Relaxed surfaces of V (P63/mmc)

Miller indices refer to the conventional cell with roughly a = 2.6 Å, c = 4.7 Å. A slab's termination, or an adsorbate's site, needn't be the most stable one. Unless it was free, the lattice is the bulk crystal's, which may come from another functional.

A (11-20) slab (V24), relaxed in r2SCAN with the first 8 atoms held:
24
Lattice="4.5002 0 0 0 4.6644 0 0 0 28.8502" pbc="T T F"
V 1.5 1.166 12.476
V 3 3.498 12.476
V 3.75 1.166 13.776
V 0.75 3.498 13.776
V 1.5 1.166 15.075
V 3 3.498 15.075
V 3.75 1.166 16.374
V 0.75 3.498 16.374
V 1.129 1.166 7.192
V 3.371 3.498 7.192
V 3.369 1.166 8.32
V 1.131 3.498 8.32
V 1.12 1.166 9.748
V 3.38 3.498 9.748
V 3.43 1.166 11.128
V 1.07 3.498 11.128
V 1.18 1.166 17.722
V 3.32 3.498 17.722
V 3.37 1.166 19.103
V 1.13 3.498 19.103
V 1.119 1.166 20.53
V 3.382 3.498 20.53
V 3.38 1.166 21.658
V 1.121 3.498 21.658

A (20-23) slab (V60), relaxed in r2SCAN with the first 24 atoms held:
60
Lattice="5.1964 0 0 1.2991 11.515 0 0 0 28.232" pbc="T T F"
V 2.598 2.965 11.837
V 5.196 2.965 11.837
V 2.598 5.734 11.989
V 5.196 5.734 11.989
V 1.299 8.063 12.749
V 3.897 8.063 12.749
V 1.299 10.832 12.901
V 3.897 10.832 12.901
V 1.299 1.646 13.66
V 3.897 1.646 13.66
V 1.299 4.415 13.812
V 3.897 4.415 13.812
V 2.598 6.744 14.572
V 5.196 6.744 14.572
V 2.598 9.513 14.724
V 5.196 9.513 14.724
V 2.598 0.327 15.483
V 5.196 0.327 15.483
V 2.598 3.095 15.635
V 5.196 3.095 15.635
V 1.299 5.425 16.395
V 3.897 5.425 16.395
V 1.299 8.193 16.547
V 3.897 8.193 16.547
V 0.8 1.745 7.463
V 2.879 3.821 7.827
V 5.557 4.078 7.794
V 2.355 6.352 8.148
V 4.95 6.448 8.176
V 1.677 8.765 8.57
V 4.283 8.812 8.585
V 6.412 11.293 8.936
V 3.774 11.367 8.914
V 4.34 2.176 9.336
V 1.727 2.26 9.489
V 3.872 4.67 9.873
V 1.294 4.75 9.896
V 3.303 7.251 10.289
V 5.904 7.277 10.304
V 2.669 9.706 10.74
V 5.265 9.724 10.725
V 3.352 0.629 11.134
V 0.75 0.648 11.168
V 4.671 10.477 17.22
V 2.108 10.464 17.255
V 1.536 1.43 17.669
V 4.13 1.422 17.678
V 0.557 3.898 18.072
V 3.145 3.911 18.103
V 4.83 6.466 18.394
V 2.193 6.526 18.556
V 5.595 8.967 18.833
V 2.991 8.911 19.011
V 1.34 11.323 19.384
V 3.902 11.278 19.387
V 5.016 2.406 19.749
V 2.368 2.406 19.772
V 3.886 4.917 20.098
V 1.235 4.728 20.176
V 5.566 7.148 20.348

A (11-23) slab (V60), relaxed in r2SCAN with the first 26 atoms held:
60
Lattice="4.5002 0 0 0 12.1566 0 0 0 29.5138" pbc="T T F"
V 1.5 1.142 11.766
V 3.75 7.221 11.766
V 0.75 3.765 12.265
V 3 9.843 12.265
V 3.75 0.309 12.763
V 1.5 6.388 12.763
V 3 2.932 13.262
V 0.75 9.01 13.262
V 3.75 5.555 13.76
V 1.5 11.633 13.76
V 0.75 2.099 14.258
V 3 8.177 14.258
V 1.5 4.722 14.757
V 3.75 10.8 14.757
V 3 1.266 15.255
V 0.75 7.344 15.255
V 3.75 3.889 15.754
V 1.5 9.967 15.754
V 0.75 0.433 16.252
V 3 6.512 16.252
V 1.5 3.056 16.751
V 3.75 9.134 16.751
V 0.75 5.679 17.249
V 3 11.757 17.249
V 3.75 2.223 17.748
V 1.5 8.301 17.748
V 1.293 3.308 7.424
V 1.314 5.233 7.785
V 3.537 11.598 8.032
V 3.556 1.98 8.351
V 1.377 7.977 8.467
V 3.554 4.277 8.72
V 1.286 10.554 8.888
V 1.333 0.854 9.21
V 3.636 6.797 9.28
V 3.531 9.364 9.649
V 1.256 3.314 9.81
V 1.368 5.791 10.185
V 3.587 11.9 10.227
V 3.527 2.26 10.726
V 1.317 8.315 10.654
V 3.436 4.777 11.229
V 1.194 10.876 11.221
V 3.436 4.667 18.284
V 1.194 10.724 18.293
V 3.527 7.184 18.788
V 1.317 1.128 18.859
V 1.368 3.653 19.329
V 3.587 9.7 19.286
V 1.256 6.13 19.704
V 3.531 0.08 19.865
V 3.636 2.647 20.234
V 1.333 8.59 20.304
V 1.286 11.047 20.625
V 3.554 5.166 20.794
V 1.377 1.467 21.047
V 3.556 7.464 21.162
V 3.537 10.003 21.482
V 1.314 4.211 21.729
V 1.293 6.136 22.09

A (20-21) slab (V56), relaxed in r2SCAN with the first 26 atoms held:
56
Lattice="5.1964 0 0 1.2991 9.5964 0 0 0 29.8718" pbc="T T F"
V 2.598 9.499 11.655
V 5.196 9.499 11.655
V 1.299 7.056 11.837
V 3.897 7.056 11.837
V 1.299 4.437 12.748
V 3.897 4.437 12.748
V 2.598 1.994 12.931
V 5.196 1.994 12.931
V 1.299 8.971 13.842
V 3.897 8.971 13.842
V 2.598 6.528 14.024
V 5.196 6.528 14.024
V 2.598 3.909 14.936
V 5.196 3.909 14.936
V 1.299 1.466 15.118
V 3.897 1.466 15.118
V 2.598 8.444 16.03
V 5.196 8.444 16.03
V 1.299 6.001 16.212
V 3.897 6.001 16.212
V 1.299 3.382 17.123
V 3.897 3.382 17.123
V 2.598 0.939 17.306
V 5.196 0.939 17.306
V 1.299 7.916 18.217
V 3.897 7.916 18.217
V 0.525 1.148 7.414
V 2.517 8.293 7.75
V 5.208 8.497 7.783
V 3.228 5.748 8.269
V 5.86 5.769 8.254
V 3.965 3.132 8.756
V 1.332 3.192 8.794
V 2.211 0.67 9.205
V 4.85 0.634 9.381
V 1.815 7.691 9.733
V 4.425 7.733 9.694
V 2.445 5.071 10.328
V 5.044 5.095 10.32
V 3.227 2.57 10.826
V 0.626 2.567 10.87
V 4.944 5.322 18.582
V 2.357 5.326 18.666
V 0.586 2.768 19.256
V 3.183 2.789 19.256
V 4.013 0.279 19.608
V 1.391 0.218 19.659
V 5.747 7.112 20.264
V 3.159 6.992 20.437
V 4.208 4.588 20.788
V 1.558 4.658 20.838
V 2.375 2.004 21.268
V 4.967 1.971 21.277
V 4.419 9.109 21.611
V 1.737 9.012 21.657
V 5.022 6.578 22.184

A (11-21) slab (V24), relaxed in r2SCAN with the first 10 atoms held:
24
Lattice="4.5002 0 0 2.2501 4.842 0 0 0 28.952" pbc="T T F"
V 6 4.223 11.66
V 5.25 1.627 12.286
V 3.75 3.874 12.912
V 3 1.279 13.537
V 6 3.525 14.163
V 0.75 0.93 14.789
V 3.75 3.177 15.415
V 3 0.582 16.04
V 1.5 2.828 16.666
V 0.75 0.233 17.292
V 5.928 4.106 7.331
V 1.455 1.157 7.876
V 3.676 3.451 8.439
V 3.677 0.608 9.038
V 1.377 2.728 9.598
V 1.411 0.046 10.4
V 3.474 2.179 10.957
V 3.276 2.277 17.995
V 5.34 4.409 18.552
V 0.873 1.728 19.354
V 3.073 3.847 19.914
V 3.074 1.004 20.513
V 5.295 3.299 21.076
V 0.822 0.349 21.621

A (21-30) slab (V30), relaxed in r2SCAN with the first 10 atoms held:
30
Lattice="4.6644 0 0 0 6.8742 0 0 0 26.75" pbc="T T F"
V 1.166 3.928 11.532
V 3.498 2.455 11.816
V 1.166 6.383 12.383
V 3.498 4.91 12.666
V 1.166 1.964 13.233
V 3.498 0.491 13.517
V 1.166 4.419 14.084
V 3.498 2.946 14.367
V 1.166 0 14.934
V 3.498 5.401 15.218
V 1.166 4.755 7.269
V 3.498 2.873 7.611
V 1.166 0.576 8.055
V 3.498 5.331 8.377
V 1.166 3.204 8.774
V 3.498 1.156 9.198
V 1.166 5.796 9.64
V 3.498 3.774 10.079
V 1.166 1.462 10.63
V 3.498 6.405 10.946
V 1.166 2.925 15.804
V 3.498 0.993 16.12
V 1.166 5.555 16.671
V 3.498 3.533 17.11
V 1.166 1.299 17.552
V 3.498 6.125 17.976
V 1.166 3.998 18.373
V 3.498 1.879 18.695
V 1.166 6.457 19.139
V 3.498 4.574 19.481
